Relaxed point defects in CsCuPtSe5 (P21/m)

Each is one defect in a periodic cell, named by the atoms that it adds and removes. Nearby atoms may have rearranged, and its site needn't be the most stable one. Unless it was free, the lattice is the bulk crystal's, which may come from another functional.

One Cs vacancy (Cs5Cu6Pt6Se30, charge -1), relaxed in r2SCAN+rVV10:
47
Lattice="6.3679 7.3483 0.0003 4.3664 0 8.9986 8.3694 -7.3483 -8.998" pbc="T T T"
Cu 12.007 -1.8 -8.007
Se 13.148 0.067 -7.128
Se 8.836 -1.81 -5.585
Cs 5.722 -1.863 -4.02
Cs 12.035 -1.864 -4.04
Se 12.387 1.842 -3.458
Se 12.227 -5.495 -3.444
Se 14.385 -3.61 -1.853
Se 14.392 -0.038 -1.865
Se 7.998 3.718 -1.863
Se 8.02 -3.635 -1.84
Se 8.025 -0.063 -1.82
Se 3.222 -1.844 -1.391
Se 9.611 -1.841 -1.345
Se 15.977 -1.821 -1.346
Se 11.598 -5.505 -1.177
Se 5.194 1.813 -1.203
Se 11.612 1.846 -1.223
Cu 9.131 -5.513 -0.964
Cu 9.135 1.842 -1.001
Pt 6.369 -3.669 -0.004
Pt 12.751 -3.667 -0.005
Pt 6.352 -0.012 -0.006
Pt 12.749 0.01 -0.021
Pt 6.35 3.642 -0.026
Cu 9.958 5.495 0.945
Cu 10.032 -1.864 0.972
Se 7.52 -1.84 1.192
Se 13.896 -1.817 1.165
Se 7.493 5.476 1.158
Se 9.501 1.827 1.332
Se 3.068 1.827 1.387
Se 15.918 1.831 1.369
Se 4.676 0.049 1.801
Se 11.106 0.057 1.834
Se 4.702 3.599 1.812
Se 11.073 3.619 1.823
Se 11.149 -3.742 1.863
Se 6.826 5.455 3.413
Se 6.86 -1.868 3.464
Cs 7.019 1.796 3.982
Cs 13.459 1.833 4.034
Cs 10.005 5.591 4.945
Se 10.224 1.85 5.525
Se 5.998 -0.047 7.132
Cu 7.073 1.84 8.061
Pt 10.736 7.341 8.988

One Cu vacancy (Cs6Cu5Pt6Se30, charge +1), loosely relaxed in r2SCAN+rVV10:
47
Lattice="6.3679 7.3483 0.0003 4.3664 0 8.9986 8.3694 -7.3483 -8.998" pbc="T T T"
Cu 12.026 -1.873 -8.076
Se 13.082 0.089 -7.24
Se 8.785 -1.88 -5.573
Cs 9.094 -5.537 -4.881
Cs 5.643 -1.814 -4.058
Cs 12.015 -1.797 -4.045
Se 12.396 -5.444 -3.405
Se 12.272 1.874 -3.365
Se 14.349 -3.589 -1.9
Se 7.988 -0.059 -1.857
Se 7.89 -3.651 -1.827
Se 14.322 0.01 -1.758
Se 8.012 3.749 -1.841
Se 9.538 -1.932 -1.423
Se 3.27 -1.823 -1.366
Se 15.931 -1.712 -1.389
Se 11.58 -5.525 -1.182
Se 5.227 1.861 -1.19
Se 11.534 1.824 -1.136
Cu 9.049 1.832 -0.931
Pt 12.781 -3.72 -0.008
Pt 0.043 0.008 -0.018
Pt 6.384 0.033 0.005
Pt 12.699 -0.03 0.025
Pt 6.381 3.686 0.001
Pt 12.694 3.674 0.028
Cu 10.027 -1.843 0.875
Cu 10.028 5.456 0.957
Se 15.904 1.835 1.145
Se 13.895 -1.859 1.188
Se 7.521 -1.827 1.163
Se 7.541 5.506 1.188
Se 3.14 1.818 1.375
Se 9.478 1.811 1.39
Se 11.091 -3.78 1.777
Se 4.738 0.042 1.823
Se 11.087 0.016 1.88
Se 4.76 3.622 1.857
Se 11.106 3.583 1.91
Se 6.813 -1.878 3.407
Se 6.829 5.473 3.436
Cs 13.53 1.798 3.947
Cs 7.107 1.803 4.021
Cs 10.039 5.56 5.012
Se 10.333 1.869 5.563
Se 6.053 -0.026 7.165
Cu 7.084 1.918 8.06

One Cu vacancy (Cs6Cu5Pt6Se30, charge -1), relaxed in r2SCAN+rVV10:
47
Lattice="6.3679 7.3483 0.0003 4.3664 0 8.9986 8.3694 -7.3483 -8.998" pbc="T T T"
Cu 11.973 -1.83 -8.055
Se 13.043 0.092 -7.217
Se 8.873 -1.881 -5.543
Cs 9.038 -5.528 -4.916
Cs 5.724 -1.813 -4.009
Cs 12.081 -1.838 -3.98
Se 12.286 -5.528 -3.442
Se 12.214 1.859 -3.448
Se 8.006 -3.64 -1.799
Se 14.4 -3.645 -1.841
Se 8.038 -0.029 -1.828
Se 14.389 -0.032 -1.795
Se 8.045 3.728 -1.829
Se 9.556 -1.885 -1.386
Se 15.933 -1.787 -1.388
Se 3.255 -1.83 -1.348
Se 11.566 -5.519 -1.18
Se 5.235 1.848 -1.197
Se 11.615 1.837 -1.171
Cu 9.152 1.843 -0.97
Pt 12.75 -3.699 -0.013
Pt 0.02 0.018 -0.002
Pt 6.374 0.007 -0.008
Pt 12.74 0 0.017
Pt 6.382 3.677 -0.004
Pt 12.738 3.666 0.025
Cu 9.966 -1.845 0.947
Cu 9.974 5.514 0.989
Se 7.507 -1.837 1.183
Se 13.876 -1.849 1.179
Se 15.875 1.829 1.155
Se 7.51 5.516 1.192
Se 3.128 1.834 1.368
Se 9.495 1.831 1.366
Se 11.042 -3.769 1.775
Se 11.065 0.031 1.831
Se 4.725 0.057 1.83
Se 4.715 3.636 1.811
Se 11.072 3.623 1.853
Se 6.876 -1.853 3.462
Se 6.866 5.504 3.463
Cs 13.454 1.803 3.912
Cs 7.036 1.835 4.001
Cs 10.071 5.534 5.001
Se 10.243 1.877 5.526
Se 6.034 -0.046 7.162
Cu 7.133 1.834 8.044

One Cu vacancy (Cs6Cu5Pt6Se30, charge -3), loosely relaxed in r2SCAN+rVV10:
47
Lattice="6.3679 7.3483 0.0003 4.3664 0 8.9986 8.3694 -7.3483 -8.998" pbc="T T T"
Cu 12.035 -1.846 -8.14
Se 13.062 0.067 -7.239
Se 8.933 -1.853 -5.55
Cs 8.969 -5.475 -4.845
Cs 12.178 -1.963 -4.159
Cs 5.793 -1.781 -4.032
Se 12.224 -5.572 -3.465
Se 12.151 1.871 -3.428
Se 14.305 -0.045 -1.867
Se 8.198 3.749 -1.894
Se 14.426 -3.667 -1.825
Se 7.996 -3.612 -1.784
Se 7.96 0.029 -1.787
Se 3.355 -1.752 -1.394
Se 9.543 -1.834 -1.426
Se 15.903 -1.751 -1.437
Se 11.573 -5.532 -1.189
Se 11.592 1.845 -1.132
Se 5.217 1.965 -1.075
Cu 9.094 1.855 -0.871
Pt 12.747 -3.691 -0.039
Pt 12.737 -0.005 0.01
Pt 6.582 3.748 0.003
Pt 12.729 3.688 0.043
Pt 6.301 0.07 0.06
Cu 3.683 -1.86 0.943
Cu 9.954 -1.83 0.907
Se 13.908 -1.856 1.153
Se 7.484 -1.794 1.197
Se 15.877 1.824 1.202
Se 7.598 5.552 1.193
Se 9.516 1.813 1.429
Se 2.609 1.287 1.464
Se 4.765 3.603 1.594
Se 11.038 -3.747 1.755
Se 11.095 -0.01 1.853
Se 4.627 0.073 1.894
Se 11.082 3.62 1.881
Se 6.974 -1.857 3.504
Se 7.036 5.592 3.513
Cs 6.93 1.962 3.905
Cs 13.384 1.796 3.982
Cs 10.175 5.483 5.048
Se 10.115 1.812 5.535
Se 6.081 -0.029 7.123
Cu 7.155 1.853 8.151
Pt 4.398 0.008 8.961

One Pt vacancy (Cs6Cu6Pt5Se30, charge -2), relaxed in r2SCAN+rVV10:
47
Lattice="6.3679 7.3483 0.0003 4.3664 0 8.9986 8.3694 -7.3483 -8.998" pbc="T T T"
Cu 11.934 -1.772 -7.939
Se 12.664 0.104 -6.793
Se 8.827 -1.903 -5.51
Cs 9.051 -5.558 -5.041
Cs 5.664 -1.788 -4.011
Cs 12.036 -1.947 -3.912
Se 12.338 -5.542 -3.506
Se 12.232 1.778 -3.439
Se 8.027 -0.042 -1.852
Se 14.401 -3.658 -1.799
Se 7.998 -3.639 -1.846
Se 14.395 -0.068 -1.804
Se 8.108 3.756 -1.765
Se 9.582 -1.847 -1.385
Se 3.41 -1.912 -1.284
Se 15.976 -1.83 -1.276
Se 11.647 -5.606 -1.234
Se 11.605 1.824 -1.164
Se 5.282 1.898 -1.207
Cu 9.275 -5.505 -1.141
Cu 9.144 1.815 -0.949
Pt 12.689 -3.726 -0.026
Pt 6.369 0.021 -0.028
Pt 12.736 -0.022 0.027
Pt 6.414 3.721 0.018
Pt 12.736 3.669 -0.001
Cu 9.959 -1.824 0.944
Cu 9.83 5.502 1.13
Se 13.822 -1.904 1.202
Se 7.5 -1.83 1.157
Se 7.459 5.599 1.227
Se 3.132 1.825 1.268
Se 15.696 1.906 1.276
Se 9.527 1.841 1.377
Se 10.997 -3.762 1.76
Se 4.71 0.062 1.802
Se 11.106 3.635 1.844
Se 4.704 3.654 1.794
Se 11.077 0.032 1.85
Se 6.872 -1.782 3.432
Se 6.766 5.54 3.499
Cs 7.065 1.941 3.908
Cs 13.443 1.785 4.005
Cs 10.052 5.554 5.038
Se 10.278 1.897 5.505
Se 6.443 -0.111 6.784
Cu 7.167 1.767 7.934

One Pt vacancy (Cs6Cu6Pt5Se30, charge -1, atomic moments summing to 0.7 μB), relaxed in r2SCAN+rVV10:
47
Lattice="6.3679 7.3483 0.0003 4.3664 0 8.9986 8.3694 -7.3483 -8.998" pbc="T T T"
Cu 11.934 -1.788 -7.982
Se 12.885 0.075 -6.991
Se 8.829 -1.888 -5.529
Cs 9.034 -5.556 -5.038
Cs 12.049 -1.881 -3.976
Cs 5.67 -1.8 -4.006
Se 12.259 -5.502 -3.476
Se 12.243 1.827 -3.436
Se 7.998 -3.62 -1.85
Se 14.394 -3.657 -1.805
Se 14.385 -0.054 -1.809
Se 8.035 -0.039 -1.849
Se 8.084 3.756 -1.79
Se 9.593 -1.842 -1.377
Se 3.325 -1.839 -1.32
Se 15.956 -1.836 -1.317
Se 11.623 -5.577 -1.207
Se 11.599 1.831 -1.168
Se 5.271 1.881 -1.199
Cu 9.235 -5.489 -1.085
Cu 9.139 1.832 -0.957
Pt 6.368 -3.676 -0.003
Pt 12.696 -3.711 -0.021
Pt 6.379 0.009 -0.024
Pt 12.726 -0.018 0.017
Pt 6.409 3.705 0.016
Cu 9.964 -1.837 0.954
Cu 9.867 5.487 1.079
Se 13.836 -1.888 1.193
Se 7.505 -1.837 1.165
Se 7.48 5.573 1.201
Se 3.148 1.83 1.312
Se 15.78 1.833 1.313
Se 9.51 1.836 1.373
Se 11.02 -3.761 1.785
Se 11.071 0.034 1.843
Se 4.72 0.05 1.802
Se 11.104 3.617 1.842
Se 4.711 3.651 1.799
Se 6.861 -1.831 3.433
Se 6.846 5.495 3.47
Cs 13.436 1.794 4.001
Cs 7.056 1.876 3.97
Cs 10.071 5.55 5.033
Se 10.277 1.883 5.524
Se 6.222 -0.08 6.985
Cu 7.172 1.783 7.976

One Se vacancy (Cs6Cu6Pt6Se29, charge +2), loosely relaxed in r2SCAN+rVV10:
47
Lattice="6.3679 7.3483 0.0003 4.3664 0 8.9986 8.3694 -7.3483 -8.998" pbc="T T T"
Pt 8.389 -7.329 -8.961
Cu 11.981 -1.803 -7.964
Se 13.128 0.071 -7.105
Se 8.824 -1.757 -5.606
Cs 9.094 -5.446 -4.953
Cs 5.822 -2.122 -3.873
Cs 11.773 -1.837 -3.622
Se 12.283 1.739 -3.516
Se 12.344 -5.511 -3.437
Se 14.395 -3.543 -1.871
Se 7.815 0.167 -1.949
Se 14.461 -0.011 -1.819
Se 8.071 3.862 -1.777
Se 8.572 -3.225 -1.315
Se 16.032 -1.801 -1.307
Se 3.279 -1.734 -1.298
Se 11.702 1.895 -1.26
Se 11.618 -5.526 -1.198
Se 5.14 2.019 -1.11
Cu 9.129 -5.448 -0.985
Cu 9.086 1.894 -0.973
Pt 12.724 -0.017 -0.076
Pt 12.746 -3.662 -0.045
Pt 6.477 -3.618 -0.035
Pt 6.296 0.17 0.024
Pt 6.399 3.776 0.049
Cu 9.832 -1.995 0.451
Cu 3.658 -1.774 1.028
Se 7.471 -1.675 1.071
Se 13.879 -1.826 1.155
Se 9.527 1.818 1.3
Se 7.549 5.566 1.273
Se 15.934 1.81 1.364
Se 3.18 1.928 1.405
Se 10.962 -0.155 1.584
Se 11.069 -3.665 1.726
Se 11.152 3.589 1.71
Se 4.744 0.132 1.915
Se 4.794 3.707 1.929
Se 7.076 -1.683 3.377
Se 6.808 5.539 3.513
Cs 13.478 1.918 3.872
Cs 7.19 1.92 4.091
Cs 10.146 5.521 4.952
Se 10.585 1.503 5.757
Se 6.028 0.015 7.205
Cu 7.044 1.932 8.119

One Se vacancy (Cs6Cu6Pt6Se29, charge -2), loosely relaxed in r2SCAN+rVV10:
47
Lattice="6.3679 7.3483 0.0003 4.3664 0 8.9986 8.3694 -7.3483 -8.998" pbc="T T T"
Pt 14.682 0.013 -8.917
Cu 11.982 -1.844 -8.177
Se 13.017 0.034 -7.106
Se 9.021 -1.841 -5.628
Cs 9.078 -5.517 -4.904
Cs 5.811 -1.823 -4.044
Cs 12.151 -1.76 -3.943
Se 12.145 1.925 -3.491
Se 14.189 -3.694 -1.876
Se 8.044 -3.628 -1.777
Se 8.009 -0.025 -1.808
Se 14.491 -0.021 -1.847
Se 8.025 3.674 -1.787
Se 16.42 -1.371 -1.502
Se 3.174 -1.809 -1.429
Se 9.611 -1.818 -1.354
Se 11.575 -5.614 -1.343
Se 11.627 1.823 -1.179
Se 5.185 1.85 -1.173
Cu 9.206 -5.472 -0.932
Cu 9.155 1.811 -0.901
Pt 12.546 -3.798 -0.08
Pt 12.79 -0.053 -0.056
Pt 6.362 -3.661 0.013
Pt 6.348 0.006 0.016
Pt 6.363 3.661 0.031
Cu 9.941 5.511 0.903
Se 13.886 -1.975 0.999
Cu 10 -1.875 0.964
Se 7.514 -1.825 1.197
Se 7.478 5.527 1.205
Se 9.507 1.777 1.428
Se 15.788 1.786 1.432
Se 3.101 1.85 1.36
Se 4.677 0.033 1.824
Se 11.159 -0.01 1.81
Se 11.051 3.635 1.812
Se 4.68 3.651 1.824
Se 11.005 -3.784 1.879
Se 6.943 -1.836 3.493
Se 6.976 5.482 3.52
Cs 13.313 1.81 4.026
Cs 6.841 1.857 4.136
Cs 10.179 5.445 4.97
Se 10.129 1.801 5.528
Se 5.945 0.052 7.247
Cu 7.08 1.951 8.063

One Se vacancy (Cs6Cu6Pt6Se29, charge -4), loosely relaxed in r2SCAN+rVV10:
47
Lattice="6.3679 7.3483 0.0003 4.3664 0 8.9986 8.3694 -7.3483 -8.998" pbc="T T T"
Cu 12.134 -1.782 -8.334
Se 13.126 0.049 -7.232
Se 9.394 -1.775 -5.492
Cs 8.999 -5.427 -4.685
Cs 5.885 -1.867 -4.072
Cs 12.438 -1.528 -3.487
Se 12.018 2.005 -3.496
Se 12.278 -5.506 -3.445
Se 7.98 -0.258 -1.917
Se 14.532 -3.735 -1.776
Se 9.381 -2.329 -1.806
Se 8.024 3.626 -1.806
Se 16.105 -1.971 -1.648
Se 3.326 -1.97 -1.35
Se 5.272 1.748 -1.156
Se 11.395 1.888 -1.182
Se 11.71 -5.46 -1.115
Se 14.625 0.993 -1.073
Cu 9.025 1.638 -1.05
Cu 8.049 -3.992 -0.933
Pt 12.884 -3.582 0.04
Pt 6.374 -0.175 -0.048
Pt 0.11 -0.007 0.01
Pt 6.38 3.618 0.044
Pt 12.638 0.193 0.077
Pt 12.228 3.646 0.267
Cu 10.161 -2.293 0.397
Se 16.063 1.917 1.036
Cu 10.064 5.372 0.977
Se 7.43 -2.114 1.062
Se 13.991 -1.654 1.128
Se 7.544 5.477 1.203
Se 9.105 1.473 1.323
Se 3.182 1.728 1.45
Se 10.751 -0.288 1.586
Se 4.656 3.643 1.808
Se 4.837 -0.091 1.899
Se 11.31 -3.671 1.96
Se 10.493 3.335 2.12
Se 7.035 -1.814 3.492
Se 7.014 5.572 3.518
Cs 13.338 1.802 3.614
Cs 7.007 1.926 4.07
Cs 10.23 5.538 5
Se 10.199 1.881 5.536
Se 6.126 -0.119 7.165
Cu 7.202 1.712 8.129

One Se vacancy (Cs6Cu6Pt6Se29, charge +1, atomic moments summing to 0.8 μB), loosely relaxed in r2SCAN+rVV10:
47
Lattice="6.3679 7.3483 0.0003 4.3664 0 8.9986 8.3694 -7.3483 -8.998" pbc="T T T"
Pt 8.413 -7.305 -8.959
Cu 12.026 -1.766 -7.985
Se 13.161 0.106 -7.094
Se 8.857 -1.763 -5.6
Cs 9.098 -5.415 -4.936
Cs 5.82 -2.116 -3.908
Cs 11.722 -1.813 -3.506
Se 12.304 1.772 -3.541
Se 12.341 -5.488 -3.447
Se 14.442 -3.53 -1.866
Se 14.451 0.028 -1.868
Se 7.819 0.082 -1.915
Se 8.069 3.809 -1.768
Se 8.548 -3.199 -1.309
Se 3.261 -1.761 -1.321
Se 16.034 -1.755 -1.317
Se 11.693 1.927 -1.279
Se 11.649 -5.49 -1.19
Cu 9.179 1.82 -1.102
Se 5.176 1.967 -1.095
Cu 9.126 -5.45 -0.949
Pt 12.743 0.035 -0.087
Pt 6.46 -3.606 -0.003
Pt 12.786 -3.628 -0.04
Pt 6.279 0.11 0.064
Pt 6.394 3.756 0.053
Cu 9.832 -1.982 0.455
Cu 3.63 -1.79 1.011
Se 13.904 -1.771 1.148
Se 7.469 -1.713 1.167
Se 9.476 1.819 1.231
Se 7.533 5.56 1.265
Se 3.162 1.917 1.368
Se 15.962 1.853 1.367
Se 10.952 -0.095 1.565
Se 11.102 -3.62 1.729
Se 11.096 3.58 1.721
Se 4.699 0.109 1.927
Se 4.761 3.698 1.918
Se 6.99 -1.75 3.473
Se 6.801 5.538 3.516
Cs 13.452 1.882 3.857
Cs 7.199 1.892 4.062
Cs 10.111 5.523 4.973
Se 10.592 1.451 5.786
Se 6.027 -0.005 7.176
Cu 7.082 1.904 8.065

One Se vacancy (Cs6Cu6Pt6Se29, charge -1, atomic moments summing to 0.7 μB), loosely relaxed in r2SCAN+rVV10:
47
Lattice="6.3679 7.3483 0.0003 4.3664 0 8.9986 8.3694 -7.3483 -8.998" pbc="T T T"
Pt 14.697 -0.007 -8.919
Cu 11.98 -1.819 -8.084
Se 13.039 0.07 -7.118
Se 8.966 -1.857 -5.599
Cs 9.081 -5.518 -4.923
Cs 5.766 -1.836 -4.033
Cs 12.125 -1.75 -3.942
Se 12.176 1.903 -3.486
Se 14.283 -3.694 -1.894
Se 8.053 -3.636 -1.785
Se 8.005 -0.039 -1.819
Se 14.456 -0.008 -1.813
Se 8.01 3.693 -1.794
Se 11.686 -5.587 -1.357
Se 3.183 -1.819 -1.403
Se 9.6 -1.816 -1.352
Se 16.201 -1.583 -1.424
Se 5.185 1.838 -1.177
Se 11.609 1.839 -1.192
Cu 9.292 -5.483 -1.004
Cu 9.14 1.817 -0.934
Pt 12.666 -3.741 -0.05
Pt 6.367 -3.671 0.008
Pt 6.352 0.005 0.009
Pt 12.757 -0.013 -0.025
Pt 6.348 3.659 0.025
Cu 9.942 5.514 0.926
Cu 9.988 -1.829 0.969
Se 13.884 -1.897 1.08
Se 7.505 -1.83 1.194
Se 7.478 5.505 1.215
Se 3.097 1.836 1.355
Se 9.495 1.812 1.397
Se 15.842 1.839 1.367
Se 11.058 -3.737 1.825
Se 4.681 0.043 1.822
Se 11.119 0.04 1.828
Se 4.675 3.639 1.833
Se 11.058 3.635 1.813
Se 6.901 -1.846 3.476
Se 6.924 5.471 3.514
Cs 13.35 1.824 4.001
Cs 6.886 1.821 4.098
Cs 10.126 5.458 4.992
Se 10.165 1.812 5.537
Se 5.931 -0.017 7.225
Cu 7.072 1.871 8.044

One Se vacancy (Cs6Cu6Pt6Se29, charge -3, atomic moments summing to 0.7 μB), loosely relaxed in r2SCAN+rVV10:
47
Lattice="6.3679 7.3483 0.0003 4.3664 0 8.9986 8.3694 -7.3483 -8.998" pbc="T T T"
Cu 12.127 -1.814 -8.213
Se 13.135 0.083 -7.24
Se 9.283 -1.822 -5.462
Cs 9.011 -5.457 -4.708
Cs 5.843 -1.888 -4.075
Cs 12.39 -1.55 -3.574
Se 12.03 1.992 -3.487
Se 12.298 -5.479 -3.441
Se 7.962 -0.28 -1.904
Se 14.541 -3.662 -1.779
Se 9.405 -2.294 -1.756
Se 8.02 3.641 -1.831
Se 16.076 -1.863 -1.533
Se 3.306 -1.941 -1.38
Se 5.286 1.746 -1.153
Se 11.398 1.829 -1.192
Se 11.718 -5.444 -1.132
Se 14.6 0.896 -1.071
Cu 9.02 1.641 -1.073
Cu 8.121 -4.078 -1.005
Pt 12.892 -3.595 0.045
Pt 6.373 -0.181 -0.028
Pt 0.106 0.011 -0.01
Pt 6.396 3.619 0.033
Pt 12.621 0.127 0.082
Pt 12.337 3.561 0.223
Cu 10.124 -2.231 0.469
Cu 10.093 5.39 0.931
Se 7.429 -2.11 1.101
Se 16.069 1.957 1.089
Se 13.978 -1.687 1.178
Se 7.546 5.49 1.173
Se 9.141 1.552 1.31
Se 3.178 1.75 1.417
Se 10.752 -0.236 1.635
Se 4.699 3.623 1.826
Se 11.299 -3.685 1.942
Se 4.811 -0.07 1.891
Se 10.577 3.381 2.068
Se 6.974 -1.841 3.464
Se 6.974 5.56 3.472
Cs 13.346 1.777 3.641
Cs 7.034 1.91 4.081
Cs 10.168 5.535 5.008
Se 10.242 1.85 5.552
Se 6.111 -0.093 7.14
Cu 7.21 1.752 8.086

One interstitial Cs atom (Cs7Cu6Pt6Se30, charge +1), loosely relaxed in r2SCAN+rVV10:
49
Lattice="6.3679 7.3483 0.0003 4.3664 0 8.9986 8.3694 -7.3483 -8.998" pbc="T T T"
Cu 11.94 -1.906 -8.033
Se 13.039 -0.057 -7.12
Se 8.675 -1.319 -5.541
Cs 10.724 -3.693 -5.25
Cs 8.935 -6.477 -4.837
Cs 5.623 -1.72 -3.995
Cs 12.175 -1.14 -3.584
Se 12.351 2.168 -3.459
Se 12.298 -5.71 -3.239
Se 8.039 3.727 -1.994
Se 8.106 -0.078 -1.872
Se 8.079 -3.589 -1.811
Se 14.324 -3.565 -1.812
Se 14.53 0.106 -1.637
Se 3.211 -1.846 -1.382
Se 5.243 1.761 -1.392
Se 9.67 -1.832 -1.256
Se 15.962 -1.827 -1.34
Se 11.602 1.939 -1.218
Cu 9.119 1.868 -1.068
Se 11.654 -5.499 -0.992
Cu 9.228 -5.357 -0.794
Pt 6.369 3.595 -0.208
Pt 6.389 -0.022 -0.098
Pt 6.39 -3.632 0.009
Pt 12.729 0.117 -0.004
Pt 12.772 -3.607 0.113
Pt 6.356 7.279 0.088
Cu 9.952 5.476 0.924
Cu 10.026 -1.814 1.085
Se 3.089 1.707 1.086
Se 7.482 5.359 1.127
Se 7.526 -1.805 1.19
Se 13.829 -1.674 1.235
Se 9.432 1.928 1.252
Se 15.984 1.889 1.526
Se 4.743 3.484 1.584
Se 4.7 0.024 1.707
Se 11.038 0.19 1.82
Se 11.075 3.635 1.811
Se 11.201 -3.682 2.004
Se 6.768 -1.812 3.42
Se 6.697 5.029 3.356
Cs 7.034 1.646 4.006
Cs 13.481 2.065 3.995
Cs 9.977 5.384 4.902
Se 10.329 1.799 5.369
Se 5.919 -0.123 7.151
Cu 7.138 1.81 7.76

One interstitial Cu atom (Cs6Cu7Pt6Se30, charge +1), relaxed in r2SCAN+rVV10:
49
Lattice="6.3679 7.3483 0.0003 4.3664 0 8.9986 8.3694 -7.3483 -8.998" pbc="T T T"
Cu 12.043 -1.906 -8.181
Se 13.02 0.058 -7.372
Se 9.338 -2.386 -5.524
Cu 11.05 -4.049 -5.393
Cs 8.666 -5.927 -4.932
Cs 5.805 -1.773 -4.086
Se 12.112 -5.453 -3.782
Cs 12.199 -1.501 -3.782
Se 12.096 2.015 -3.327
Se 14.425 -3.62 -1.949
Se 7.932 -3.574 -1.81
Se 7.962 -0.012 -1.757
Se 8.025 3.721 -1.827
Se 14.405 0.029 -1.707
Se 15.972 -1.807 -1.468
Se 11.564 -5.427 -1.39
Se 3.258 -1.819 -1.385
Se 9.541 -1.804 -1.345
Se 5.201 1.881 -1.084
Cu 9.178 -5.401 -1.041
Se 11.572 1.842 -1.05
Cu 9.083 1.852 -0.853
Pt 12.712 -7.277 -0.151
Pt 12.757 -3.674 -0.15
Pt 6.377 3.744 -0.004
Pt 6.335 0.045 0.095
Pt 12.755 -0.019 0.101
Pt 12.703 3.706 0.077
Cu 3.65 -1.793 0.938
Cu 9.962 -1.853 0.982
Se 13.943 -1.94 1.116
Se 7.506 5.618 1.095
Se 7.497 -1.813 1.24
Se 15.866 1.901 1.285
Se 9.505 1.85 1.463
Se 3.077 1.891 1.463
Se 11.155 -3.739 1.725
Se 11.06 0.019 1.857
Se 4.682 0.081 1.924
Se 4.787 3.712 1.942
Se 11.064 3.67 1.913
Se 6.805 5.369 3.335
Se 6.872 -1.858 3.51
Cs 7.067 1.754 4.027
Cs 13.372 1.768 4.012
Cs 10.063 5.528 4.963
Se 10.209 1.898 5.648
Se 6.08 -0.012 7.112
Cu 7.081 1.882 8.094

One interstitial Cu atom (Cs6Cu7Pt6Se30, charge -1), loosely relaxed in r2SCAN+rVV10:
49
Lattice="6.3679 7.3483 0.0003 4.3664 0 8.9986 8.3694 -7.3483 -8.998" pbc="T T T"
Pt 14.651 -0.131 -8.725
Cu 11.991 -1.942 -8.052
Se 12.918 -0.036 -7.043
Se 9.149 -2.044 -5.569
Cu 10.941 -3.512 -5.486
Cs 8.932 -5.96 -4.988
Se 12.089 -4.905 -4.095
Cs 5.805 -1.725 -4.025
Cs 12.177 -1.35 -3.67
Se 12.216 2.112 -3.461
Se 14.259 -3.597 -1.981
Se 8.029 3.735 -1.901
Se 8.092 -3.63 -1.775
Se 8.053 -0.024 -1.799
Se 14.553 0.059 -1.708
Se 16.002 -1.86 -1.386
Se 3.169 -1.779 -1.4
Se 9.628 -1.817 -1.312
Se 5.178 1.831 -1.255
Se 11.618 1.909 -1.188
Se 11.767 -5.694 -1.135
Cu 9.378 -5.424 -0.938
Cu 9.124 1.893 -0.934
Pt 6.344 3.626 -0.052
Pt 12.746 -3.73 -0.031
Pt 6.394 -3.638 0.025
Pt 6.346 0.01 -0.022
Pt 12.77 0.041 -0.019
Cu 9.959 5.461 0.919
Cu 9.981 -1.891 1.025
Se 13.871 -1.851 1.065
Se 7.516 -1.805 1.216
Se 3.063 1.814 1.262
Se 7.505 5.34 1.287
Se 9.51 1.849 1.39
Se 15.833 1.855 1.437
Se 4.643 0.035 1.744
Se 11.135 -3.786 1.839
Se 11.09 0.043 1.769
Se 4.73 3.534 1.846
Se 11.11 3.631 1.863
Se 6.893 -1.934 3.493
Se 6.786 5.122 3.542
Cs 13.394 1.768 4.029
Cs 6.976 1.619 4.069
Cs 10.031 5.714 4.932
Se 10.233 1.907 5.472
Se 5.806 -0.014 7.334
Cu 7.006 1.913 7.96

One interstitial Cu atom (Cs6Cu7Pt6Se30, charge -3), loosely relaxed in r2SCAN+rVV10:
49
Lattice="6.3679 7.3483 0.0003 4.3664 0 8.9986 8.3694 -7.3483 -8.998" pbc="T T T"
Pt 14.632 -0.109 -8.748
Cu 11.642 -1.977 -7.779
Se 12.876 -0.05 -7.081
Cu 10.979 -3.52 -5.576
Cs 8.982 -6.008 -5.028
Se 9.045 -2.454 -4.919
Se 12.183 -4.925 -4.153
Cs 5.832 -1.655 -4.073
Cs 12.151 -1.347 -3.66
Se 12.199 2.224 -3.639
Se 7.994 3.773 -1.969
Se 14.352 -3.514 -1.858
Se 8.075 -3.618 -1.793
Se 8.093 -0.043 -1.752
Se 14.704 0.039 -1.817
Se 3.154 -1.76 -1.447
Se 11.575 2.035 -1.356
Se 9.642 -1.866 -1.261
Se 5.186 1.796 -1.251
Se 16.098 -1.876 -1.215
Se 11.815 -5.61 -1.122
Cu 9.399 -5.397 -0.958
Cu 9.106 1.935 -0.998
Pt 12.826 0.161 -0.314
Pt 6.304 3.629 -0.086
Pt 6.389 -3.628 0.009
Pt 12.742 -3.633 0.034
Pt 6.374 -0.017 0.004
Cu 9.953 5.443 0.864
Cu 10.058 -1.949 1.051
Se 13.611 -1.606 1.144
Se 7.468 5.342 1.249
Se 7.539 -1.848 1.264
Se 3.067 1.792 1.274
Se 9.499 1.823 1.327
Se 15.846 1.874 1.413
Se 11.237 0.026 1.585
Se 4.643 -0.007 1.745
Se 11.062 3.598 1.84
Se 4.682 3.546 1.863
Se 11.245 -3.764 1.995
Se 6.779 5.09 3.522
Se 6.894 -1.999 3.551
Cs 7.009 1.576 4.01
Cs 13.383 1.584 3.981
Cs 10.004 5.721 4.96
Se 10.21 1.936 5.454
Se 5.785 0.058 7.311
Cu 7.063 1.924 7.972
